Relaxed surfaces of Fe4SnSb3 (Amm2)

Miller indices refer to the conventional cell with roughly a = 4.4 Å, b = 12.5 Å, c = 17.7 Å. A slab's termination, or an adsorbate's site, needn't be the most stable one. Unless it was free, the lattice is the bulk crystal's, which may come from another functional.

A (001) slab (24 Fe, 18 Sb and 6 Sn atoms, net moment 66.5 μB), relaxed in r2SCAN with the first 22 atoms held:
48
Lattice="4.4322 0 0 0 12.3124 0 0 0 31.8598" pbc="T T F"
Fe 0 2.263 11.903
Fe 0 10.049 11.903
Sb 2.216 4.155 12.613
Sb 2.216 8.157 12.613
Fe 2.216 1.441 13.038
Fe 2.216 10.872 13.038
Fe 0 0 13.485
Sn 0 6.156 13.576
Sb 0 2.423 14.602
Sb 0 9.889 14.602
Sb 2.216 0 15.328
Sn 0 6.156 16.532
Sb 2.216 3.746 17.272
Sb 2.216 8.566 17.272
Fe 2.216 6.156 18.459
Fe 0 4.81 18.877
Fe 0 7.502 18.877
Sb 0 2.161 19.145
Sb 0 10.151 19.145
Sn 2.216 0 19.608
Fe 2.216 3.918 20.004
Fe 2.216 8.394 20.004
Sn 0 0 6.979
Sb 2.216 2.336 7.834
Sb 2.216 9.976 7.834
Fe 2.216 0 9.091
Fe 0 1.324 9.469
Fe 0 10.989 9.469
Sb 0 3.97 9.747
Sb 0 8.342 9.747
Sn 2.216 6.156 10.223
Fe 2.216 2.231 10.597
Fe 2.216 10.081 10.597
Fe 1.108 0 11.315
Fe 3.324 0 11.315
Fe 1.108 6.156 20.675
Fe 3.324 6.156 20.675
Fe 0 3.903 21.318
Fe 0 8.409 21.318
Sn 0 0 21.931
Sb 2.216 2.17 22.197
Sb 2.216 10.142 22.197
Fe 2.216 4.797 22.461
Fe 2.216 7.515 22.461
Fe 0 6.156 22.88
Sb 0 3.766 24.07
Sb 0 8.546 24.07
Sb 2.216 6.156 24.788

A (011) slab (12 Fe, 9 Sb and 3 Sn atoms, net moment 33.3 μB), relaxed in r2SCAN with the first 13 atoms held:
24
Lattice="4.4322 0 0 0 11.2298 0 0 0 24.2177" pbc="T T F"
Sb 2.216 3.337 10.128
Fe 2.216 0.612 10.634
Sn 0 7.711 10.602
Fe 0 10.41 10.762
Fe 0 1.706 11.32
Fe 2.216 9.323 11.659
Fe 2.216 2.204 12.631
Sb 0 4.051 12.666
Fe 1.109 11.192 12.884
Fe 3.323 11.192 12.884
Sb 2.216 7.009 13.023
Fe 0 8.935 13.013
Fe 0 1.788 14.08
Sn 2.216 4.406 7.367
Sb 0 0.967 8.755
Sn 0 5.539 8.813
Sb 2.216 9.739 8.957
Fe 2.216 9.365 14.298
Fe 2.216 0.684 15
Sb 2.216 3.386 15.046
Fe 0 10.478 15.063
Sb 0 7.821 15.463
Sb 0 1.276 16.743
Sb 2.216 9.942 16.893

A (013) slab (24 Fe, 18 Sb and 6 Sn atoms, net moment 66.1 μB), relaxed in r2SCAN with the first 22 atoms held:
48
Lattice="4.4322 0 0 0 20.7195 0 0 0 28.0436" pbc="T T F"
Sb 0 16.436 11.713
Fe 2.216 18.392 11.682
Fe 2.216 2.051 12.177
Sb 2.216 10.321 12.721
Fe 0 18.954 12.844
Sb 0 3.635 13.126
Sn 2.216 14.72 13.106
Fe 0 0.969 13.228
Sn 0 7.838 13.154
Fe 2.216 20.202 13.483
Sb 0 12.583 13.672
Sb 2.216 17.59 14.335
Fe 0 10.1 14.634
Sb 2.216 1.805 14.871
Sb 2.216 6.025 14.906
Fe 2.216 8.711 14.872
Fe 2.216 11.406 15.235
Sb 0 20.035 15.322
Fe 0 7.701 15.854
Sb 2.216 14.022 16.149
Sn 0 16.243 16.101
Fe 0 12.014 16.374
Sb 2.216 20.694 6.966
Sn 0 18.324 7.407
Sb 0 2.417 7.961
Fe 0 20.686 8.933
Sn 2.216 6.426 9.291
Fe 2.216 19.406 9.266
Fe 2.216 1.174 9.395
Sb 2.216 16.769 9.378
Sb 2.216 3.653 10.008
Fe 0 18.556 10.226
Fe 0 2.09 10.729
Sn 0 5.989 11.095
Fe 1.107 20.64 11.261
Fe 3.325 20.64 11.261
Fe 1.108 9.757 16.848
Fe 3.324 9.757 16.848
Fe 2.216 7.45 17.186
Sb 0 5.538 17.47
Fe 2.216 11.816 17.755
Fe 0 8.047 18.4
Fe 0 10.681 18.845
Sb 0 13.352 18.76
Fe 2.216 9.299 19.048
Sb 2.216 6.65 19.73
Sb 2.216 11.605 20.447
Sb 0 8.915 20.885
